Relaxed structures: Fm-3m ThSe(100) on F-43m BAs(100)

5 cells of ThSe(100) on 8 of BAs(100), with [031] along [001]; the film is strained by +2.0% and +2.0% in the plane and −0.6% along its normal. The learned potential PET-MAD placed the film on the substrate, for up to three pairs of terminations. DFT then relaxed up to 6 Å on each side of the interface, with the rest of the substrate held and the rest of the film rigid, and the same atoms of each slab alone.

The interface (80 As, 80 B, 20 Se and 20 Th atoms), relaxed in r2SCAN+rVV10:
200
Lattice="6.7606 6.7606 0 -6.7606 6.7606 0 0 0 50.4" pbc="T T F"
As -3.383 4.646 7.417
As 3.378 4.646 7.417
As -3.382 8.893 7.417
As 3.379 8.893 7.417
B -4.37 5.006 9.16
B -2.394 5.01 9.162
B 2.39 5.006 9.16
B 4.367 5.01 9.162
B -4.374 8.517 9.154
B -2.389 8.52 9.157
B 2.387 8.517 9.154
B 4.371 8.52 9.157
As -4.964 6.762 10.038
As -1.793 6.765 10.035
As 1.796 6.762 10.038
As 4.967 6.765 10.035
As -1.741 3.385 10.171
As 1.741 3.38 10.173
As -1.741 10.146 10.171
As 1.741 10.141 10.173
B 0 0.001 11.18
B 0 6.762 11.18
B 0 3.382 11.293
B 0 10.142 11.293
B -3.379 6.762 11.412
B 3.382 6.762 11.412
B -3.379 3.38 11.474
B 3.381 3.38 11.474
As 0.001 1.676 12.477
As 0.001 5.089 12.477
As 0.001 8.436 12.477
As 0.001 11.85 12.477
As -3.38 5.082 12.583
As 3.381 5.082 12.583
As -3.38 8.44 12.582
As 3.381 8.44 12.582
B -1.69 1.69 13.721
B 1.69 1.69 13.721
B -5.07 5.07 13.721
B -1.69 5.07 13.721
B 1.69 5.07 13.721
B 5.07 5.07 13.721
B -1.69 8.451 13.721
B 1.69 8.451 13.721
As -1.69 3.38 14.916
As 1.69 3.38 14.916
As -5.07 6.761 14.916
As -1.69 6.761 14.916
As 1.69 6.761 14.916
As 5.07 6.761 14.916
As -1.69 10.141 14.916
As 1.69 10.141 14.916
B 0 0 16.111
B -3.38 3.38 16.111
B 0 3.38 16.111
B 3.38 3.38 16.111
B -3.38 6.761 16.111
B 0 6.761 16.111
B 3.38 6.761 16.111
B 0 10.141 16.111
As 0 1.69 17.306
As -3.38 5.07 17.306
As 0 5.07 17.306
As 3.38 5.07 17.306
As -3.38 8.451 17.306
As 0 8.451 17.306
As 3.38 8.451 17.306
As 0 11.831 17.306
B -1.69 1.69 18.501
B 1.69 1.69 18.501
B -5.07 5.07 18.501
B -1.69 5.07 18.501
B 1.69 5.07 18.501
B 5.07 5.07 18.501
B -1.69 8.451 18.501
B 1.69 8.451 18.501
As -1.69 3.38 19.696
As 1.69 3.38 19.696
As -5.07 6.761 19.696
As -1.69 6.761 19.696
As 1.69 6.761 19.696
As 5.07 6.761 19.696
As -1.69 10.141 19.696
As 1.69 10.141 19.696
B 0 0 20.891
B -3.38 3.38 20.891
B 0 3.38 20.891
B 3.38 3.38 20.891
B -3.38 6.761 20.891
B 0 6.761 20.891
B 3.38 6.761 20.891
B 0 10.141 20.891
As 0 1.69 22.086
As -3.38 5.07 22.086
As 0 5.07 22.086
As 3.38 5.07 22.086
As -3.38 8.451 22.086
As 0 8.451 22.086
As 3.38 8.451 22.086
As 0 11.831 22.086
B -1.69 1.69 23.282
B 1.69 1.69 23.282
B -5.07 5.07 23.282
B -1.69 5.07 23.282
B 1.69 5.07 23.282
B 5.07 5.07 23.282
B -1.69 8.451 23.282
B 1.69 8.451 23.282
As -1.69 3.38 24.477
As 1.69 3.38 24.477
As -5.07 6.761 24.477
As -1.69 6.761 24.477
As 1.69 6.761 24.477
As 5.07 6.761 24.477
As -1.69 10.141 24.477
As 1.69 10.141 24.477
B 0 0 25.672
B -3.38 3.38 25.672
B 0 3.38 25.672
B 3.38 3.38 25.672
B -3.38 6.761 25.672
B 0 6.761 25.672
B 3.38 6.761 25.672
B 0 10.141 25.672
As -3.375 5.067 26.823
As 3.376 5.073 26.821
As 0.005 11.83 26.834
As 0 1.7 26.877
As -0.009 5.075 26.851
As -3.373 8.446 26.922
As 0.001 8.434 26.876
As 3.383 8.46 26.932
B -5.048 5.077 27.984
B -1.719 5.069 28.014
B 1.705 5.082 27.992
B 5.053 5.063 27.976
B -1.641 1.718 28.137
B 1.653 1.697 28.11
B -1.637 8.412 28.125
B 1.64 8.457 28.126
As 5.115 6.705 29.221
As -1.625 10.174 29.226
As 1.646 10.214 29.244
As -1.648 3.487 29.349
As 1.676 3.463 29.25
As -5.126 6.705 29.258
As -1.69 6.654 29.312
As 1.647 6.694 29.283
B 3.415 3.414 30.326
B 0.01 10.887 30.29
B -0.061 6.001 30.404
B -3.441 6.707 30.443
B 3.424 6.688 30.38
B 3.335 10.172 30.419
B -0.022 12.912 30.448
B 0.076 4.189 30.534
As 3.571 8.422 31.484
As -3.601 8.494 31.487
As 3.739 5.005 31.58
As -3.819 5.017 31.709
Th 0.069 1.943 32.125
Th 1.253 5.902 32.509
Th -0.3 11.509 32.67
Th -2.642 6.995 33.636
Se 0.161 8.53 33.756
Se -0.99 4.433 33.907
Th 3.124 9.817 33.878
Se 2.263 3.366 34.108
Se -5.508 6.768 34.142
Se 4.697 7.255 34.122
Th 0.285 8.69 36.738
Th 2.878 3.283 36.789
Th -1.254 4.571 36.807
Th -5.062 5.756 36.76
Se 1.483 5.944 36.84
Se -2.461 7.356 36.754
Se -1.112 11.313 36.796
Th 4.235 7.188 36.853
Se 2.973 9.851 36.922
Se 0.194 1.833 37.012
Se 2.954 3.143 39.677
Se -1.103 4.495 39.677
Se -5.159 5.847 39.677
Se 4.306 7.199 39.677
Se 0.249 8.551 39.677
Th 0.248 1.791 39.985
Th 1.601 5.847 39.985
Th -2.456 7.199 39.985
Th 2.953 9.903 39.985
Th -1.104 11.255 39.985
Th 2.976 3.064 42.496
Th -1.081 4.416 42.496
Th -5.137 5.768 42.496
Th 4.328 7.12 42.496
Th 0.272 8.473 42.496
Se 0.273 1.71 43.05
Se 1.625 5.767 43.05
Se -2.432 7.119 43.05
Se 2.977 9.823 43.05
Se -1.079 11.175 43.05

The strained slab of Fm-3m ThSe(100) alone (20 Se and 20 Th atoms), relaxed in r2SCAN+rVV10:
40
Lattice="6.7606 6.7606 0 -6.7606 6.7606 0 0 0 23.04" pbc="T T F"
Se 2.865 3.236 6.819
Se -1.191 4.588 6.819
Se -5.248 5.94 6.819
Se 4.218 7.292 6.818
Se 0.161 8.644 6.819
Th 0.161 1.885 7.407
Th 1.512 5.941 7.407
Th -2.543 7.293 7.407
Th 2.865 9.997 7.407
Th -1.191 11.349 7.407
Th 2.88 3.208 9.932
Th -1.177 4.56 9.932
Th -5.233 5.912 9.932
Th 4.232 7.264 9.931
Th 0.175 8.617 9.932
Se 0.175 1.857 10.269
Se 1.528 5.914 10.269
Se -2.529 7.266 10.269
Se 2.88 9.97 10.269
Se -1.177 11.322 10.269
Se 2.886 3.201 12.909
Se -1.171 4.553 12.909
Se -5.227 5.905 12.909
Se 4.238 7.258 12.909
Se 0.182 8.61 12.909
Th 0.181 1.849 13.217
Th 1.533 5.906 13.217
Th -2.524 7.258 13.217
Th 2.885 9.962 13.217
Th -1.171 11.314 13.217
Th 2.908 3.123 15.728
Th -1.148 4.475 15.728
Th -5.205 5.827 15.728
Th 4.26 7.179 15.728
Th 0.204 8.531 15.728
Se 0.205 1.769 16.282
Se 1.557 5.825 16.282
Se -2.499 7.178 16.282
Se 2.909 9.882 16.282
Se -1.147 11.234 16.282

The interface (80 As, 80 B, 20 Se and 20 Th atoms), relaxed in r2SCAN+rVV10:
200
Lattice="6.7606 6.7606 0 -6.7606 6.7606 0 0 0 48" pbc="T T F"
B 3.373 3.38 6.626
B 3.373 10.141 6.626
B -3.377 6.761 6.854
B 3.384 6.761 6.854
As 0.004 2.063 7.525
As 0.002 4.701 7.527
As 0.004 8.824 7.525
As 0.002 11.462 7.527
As -3.378 5.024 7.707
As 3.382 5.024 7.707
As -3.376 8.499 7.707
As 3.384 8.499 7.707
B -1.571 1.747 8.862
B 1.58 1.749 8.86
B -1.573 5.011 8.864
B 1.578 5.013 8.862
B -1.571 8.507 8.862
B 1.58 8.509 8.86
B -1.573 11.772 8.864
B 1.578 11.774 8.862
As -5.111 6.762 9.992
As -1.649 6.76 9.994
As 1.65 6.762 9.992
As 5.112 6.76 9.994
As -1.71 3.379 10.102
As 1.713 3.381 10.101
As -1.71 10.14 10.102
As 1.713 10.142 10.101
B 0 0 11.232
B -3.38 6.76 11.185
B 0 6.761 11.232
B 3.38 6.76 11.185
B -3.38 3.38 11.279
B 0.001 3.38 11.257
B 3.381 3.38 11.279
B 0.001 10.141 11.257
As 0 1.69 12.428
As -3.38 5.07 12.428
As 0 5.07 12.428
As 3.38 5.07 12.428
As -3.38 8.451 12.428
As 0 8.451 12.428
As 3.38 8.451 12.428
As 0 11.831 12.428
B -1.69 1.69 13.623
B 1.69 1.69 13.623
B -5.07 5.07 13.623
B -1.69 5.07 13.623
B 1.69 5.07 13.623
B 5.07 5.07 13.623
B -1.69 8.451 13.623
B 1.69 8.451 13.623
As -1.69 3.38 14.818
As 1.69 3.38 14.818
As -5.07 6.761 14.818
As -1.69 6.761 14.818
As 1.69 6.761 14.818
As 5.07 6.761 14.818
As -1.69 10.141 14.818
As 1.69 10.141 14.818
B 0 0 16.014
B -3.38 3.38 16.014
B 0 3.38 16.014
B 3.38 3.38 16.014
B -3.38 6.761 16.014
B 0 6.761 16.014
B 3.38 6.761 16.014
B 0 10.141 16.014
As 0 1.69 17.209
As -3.38 5.07 17.209
As 0 5.07 17.209
As 3.38 5.07 17.209
As -3.38 8.451 17.209
As 0 8.451 17.209
As 3.38 8.451 17.209
As 0 11.831 17.209
B -1.69 1.69 18.404
B 1.69 1.69 18.404
B -5.07 5.07 18.404
B -1.69 5.07 18.404
B 1.69 5.07 18.404
B 5.07 5.07 18.404
B -1.69 8.451 18.404
B 1.69 8.451 18.404
As -1.69 3.38 19.599
As 1.69 3.38 19.599
As -5.07 6.761 19.599
As -1.69 6.761 19.599
As 1.69 6.761 19.599
As 5.07 6.761 19.599
As -1.69 10.141 19.599
As 1.69 10.141 19.599
B 0 0 20.794
B -3.38 3.38 20.794
B 0 3.38 20.794
B 3.38 3.38 20.794
B -3.38 6.761 20.794
B 0 6.761 20.794
B 3.38 6.761 20.794
B 0 10.141 20.794
As 0 1.69 21.989
As -3.38 5.07 21.989
As 0 5.07 21.989
As 3.38 5.07 21.989
As -3.38 8.451 21.989
As 0 8.451 21.989
As 3.38 8.451 21.989
As 0 11.831 21.989
B -1.69 1.69 23.184
B 1.69 1.69 23.184
B -5.07 5.07 23.184
B -1.69 5.07 23.184
B 1.69 5.07 23.184
B 5.07 5.07 23.184
B -1.69 8.451 23.184
B 1.69 8.451 23.184
As -1.69 3.38 24.379
As 1.69 3.38 24.379
As -5.07 6.761 24.379
As -1.69 6.761 24.379
As 1.69 6.761 24.379
As 5.07 6.761 24.379
As -1.69 10.141 24.379
As 1.69 10.141 24.379
B -3.382 3.39 25.569
B -0.001 3.372 25.565
B 3.386 3.391 25.563
B -0.008 6.74 25.566
B -3.378 6.768 25.593
B 3.391 6.769 25.57
B -0.006 10.161 25.557
B 0.001 13.496 25.588
As 0.006 1.674 26.732
As -0.007 8.467 26.677
As 3.386 8.469 26.744
As -0.003 5.038 26.791
As -3.405 5.061 26.797
As 3.408 5.077 26.758
As -3.369 8.485 26.764
As -0.005 11.807 26.837
B 1.627 8.498 27.843
B -1.651 1.68 27.928
B 1.753 5.062 27.942
B -1.619 8.492 27.909
B 1.666 1.733 27.953
B -1.738 5.038 28.007
B 5.025 5.029 28.059
B -5.045 5.053 28.064
As 1.617 6.834 29.026
As -1.712 6.795 29.104
As 1.672 3.403 29.21
As -5.243 6.792 29.237
As 5.097 6.777 29.215
As 1.635 10.05 29.214
As -1.697 3.273 29.25
As -1.617 10.073 29.28
B -3.467 7.648 29.55
B 3.314 7.563 29.789
B -3.409 9.22 30.156
B 3.329 9.21 30.165
Th 0.031 5.319 30.968
Th -1.61 1.621 31.844
Th -2.543 10.684 32.132
Se 2.654 6.551 32.244
Th -3.98 7.244 32.161
Se -0.979 8.025 32.241
Th 1.596 9.646 32.18
Se 0.073 12.368 32.182
Se -2.578 4.59 32.254
Se 1.079 2.935 32.36
Se -1.144 1.462 35.087
Th -2.714 4.051 35.1
Th 2.838 7.045 35.12
Th -1.366 8.365 35.102
Th 0.152 12.244 35.094
Th 1.599 2.752 35.153
Se 4.137 4.346 35.211
Se 0.081 5.542 35.214
Se -3.902 6.787 35.224
Se 1.346 9.557 35.249
Se 1.454 2.774 37.991
Se -2.603 4.126 37.991
Se 2.806 6.83 37.991
Se -1.25 8.182 37.991
Se 0.102 12.239 37.991
Th -1.251 1.422 38.299
Th 0.101 5.478 38.299
Th -3.956 6.83 38.299
Th 1.453 9.535 38.299
Th -2.603 10.887 38.299
Th 1.476 2.695 40.81
Th -2.58 4.048 40.81
Th 2.828 6.752 40.81
Th -1.228 8.104 40.81
Th 0.124 12.16 40.81
Se -1.227 1.342 41.363
Se 0.125 5.398 41.363
Se -3.931 6.75 41.363
Se 1.477 9.454 41.363
Se -2.579 10.807 41.363
